Relaxed structures from a DFT study of gaseous Ga(OMe)2; name: dimethoxogallium

They can include metastable forms and fragments. An ion may have rearranged or come apart. Learned potentials proposed many of the starting structures.

The neutral form of Ga(OMe)2 (2 C, 1 Ga, 6 H and 2 O atoms, doublet), relaxed in ωB97X-D3(BJ):
11
pbc="F F F"
Ga -0.205 -0.439 0.02
C 2.111 -1.036 -1.538
O 1.33 -0.088 -0.84
H 1.544 -1.536 -2.333
H 2.949 -0.507 -2.002
H 2.52 -1.805 -0.872
C -2.093 1.072 1.538
O -0.9 1.03 0.783
H -2.97 0.802 0.938
H -2.056 0.41 2.412
H -2.23 2.097 1.895

The cation of Ga(OMe)2 (2 C, 1 Ga, 6 H and 2 O atoms, charge +1, singlet), relaxed in ωB97X-D3(BJ):
11
pbc="F F F"
Ga -0.37 -0.189 -0.126
C -1.405 2.055 1.31
O -1.341 1.166 0.156
H -2.185 2.773 1.071
H -1.675 1.494 2.204
H -0.453 2.568 1.443
C 1.556 -1.977 -1.26
O 0.368 -1.669 -0.474
H 1.649 -3.06 -1.219
H 2.434 -1.511 -0.814
H 1.422 -1.652 -2.29

The anion of Ga(OMe)2 (2 C, 1 Ga, 6 H and 2 O atoms, charge -1, singlet), relaxed in ωB97X-D3(BJ):
11
pbc="F F F"
Ga 0.156 -1.191 -1.204
C 0.204 -1.469 1.656
O 0.055 -0.563 0.619
H 1.064 -1.217 2.304
H 0.366 -2.508 1.309
H -0.687 -1.492 2.312
C -0.235 1.714 -1.376
O -0.089 0.497 -2.038
H 0.586 2.41 -1.63
H -1.175 2.218 -1.67
H -0.245 1.602 -0.283
